Relaxed surfaces of Pb3Ti2O7 (Cmc21)

Miller indices refer to the conventional cell with roughly a = 21.0 Å, b = 5.5 Å, c = 5.6 Å. A slab's termination, or an adsorbate's site, needn't be the most stable one. Unless it was free, the lattice is the bulk crystal's, which may come from another functional.

A (100) slab (28 O, 12 Pb and 8 Ti atoms), relaxed in r2SCAN+rVV10:
48
Lattice="5.521 0 0 0 5.5844 0 0 0 32.7685" pbc="T T F"
Pb 1.269 0.438 7.227
Pb 4.252 3.23 7.227
O 1.085 2.758 7.266
O 4.436 5.55 7.266
O 2.972 1.661 9.007
O 2.549 4.453 9.007
Ti 4.139 0.226 9.117
Ti 1.382 3.018 9.117
O 0.263 1.168 9.226
O 5.258 3.96 9.226
O 1.448 2.776 11.132
O 4.073 5.568 11.132
Pb 1.374 0.308 11.172
Pb 4.147 3.1 11.172
Ti 4.13 0.21 13.143
O 0.087 1.339 13.06
Ti 1.391 3.003 13.143
O 5.434 4.132 13.06
O 2.799 1.482 13.223
O 2.722 4.274 13.223
Pb 1.291 0.371 15.042
Pb 4.23 3.163 15.042
O 1.173 2.76 15.074
O 4.348 5.553 15.074
Pb 4.051 0.371 17.726
O 3.933 2.76 17.694
Pb 1.47 3.163 17.726
O 1.588 5.553 17.694
O 0.039 1.482 19.546
O 5.482 4.274 19.546
Ti 1.37 0.21 19.625
Ti 4.151 3.003 19.625
O 2.848 1.339 19.709
O 2.673 4.132 19.709
Pb 4.134 0.308 21.597
O 4.208 2.776 21.637
Pb 1.387 3.1 21.597
O 1.312 5.568 21.637
O 3.024 1.168 23.543
O 2.497 3.96 23.543
Ti 1.379 0.226 23.651
Ti 4.142 3.018 23.651
O 0.212 1.661 23.761
O 5.309 4.453 23.761
Pb 4.029 0.438 25.542
O 3.845 2.758 25.503
Pb 1.492 3.23 25.542
O 1.676 5.55 25.503

A (100) slab (42 O, 18 Pb and 12 Ti atoms), relaxed in r2SCAN+rVV10 with the first 24 atoms held:
72
Lattice="5.521 0 0 0 5.5844 0 0 0 43.0971" pbc="T T F"
Pb 4.04 0.392 17.721
O 3.936 2.756 17.679
Pb 1.481 3.184 17.721
O 1.585 5.548 17.679
O 0.031 1.474 19.51
O 5.49 4.267 19.51
Ti 1.364 0.225 19.579
Ti 4.157 3.017 19.579
O 2.836 1.344 19.667
O 2.685 4.137 19.667
Pb 4.121 0.35 21.549
O 4.212 2.764 21.549
Pb 1.4 3.142 21.549
O 1.309 5.557 21.549
O 2.836 1.344 23.43
O 2.685 4.137 23.43
Ti 1.364 0.225 23.518
Ti 4.157 3.017 23.518
O 0.031 1.474 23.587
O 5.49 4.267 23.587
Pb 4.04 0.392 25.377
O 3.936 2.756 25.418
Pb 1.481 3.184 25.377
O 1.585 5.548 25.418
O 4.436 0.02 7.234
Pb 1.27 0.49 7.196
O 1.085 2.812 7.234
Pb 4.251 3.282 7.196
O 2.971 1.714 8.975
O 2.55 4.506 8.975
Ti 4.139 0.279 9.085
Ti 1.382 3.071 9.085
O 0.263 1.223 9.194
O 5.258 4.015 9.194
O 4.075 0.037 11.101
Pb 1.373 0.361 11.139
O 1.445 2.829 11.101
Pb 4.148 3.154 11.139
O 0.102 1.378 13.03
O 5.419 4.17 13.03
Ti 4.13 0.263 13.115
Ti 1.391 3.056 13.115
O 2.814 1.551 13.196
O 2.707 4.343 13.196
O 4.357 0.023 15.04
Pb 1.287 0.422 15.01
O 1.164 2.815 15.04
Pb 4.234 3.215 15.01
O 4.357 0.023 28.057
Pb 1.287 0.422 28.087
O 1.164 2.815 28.057
Pb 4.234 3.215 28.087
O 2.814 1.551 29.901
O 2.707 4.343 29.901
Ti 4.13 0.263 29.982
Ti 1.391 3.056 29.982
O 0.102 1.378 30.068
O 5.419 4.17 30.068
O 4.075 0.037 31.996
Pb 1.373 0.361 31.958
O 1.445 2.829 31.996
Pb 4.148 3.154 31.958
O 0.263 1.223 33.904
O 5.258 4.015 33.904
Ti 4.139 0.279 34.012
Ti 1.382 3.071 34.012
O 2.971 1.714 34.122
O 2.55 4.506 34.122
O 4.436 0.02 35.863
Pb 1.27 0.49 35.901
O 1.085 2.812 35.863
Pb 4.251 3.282 35.901
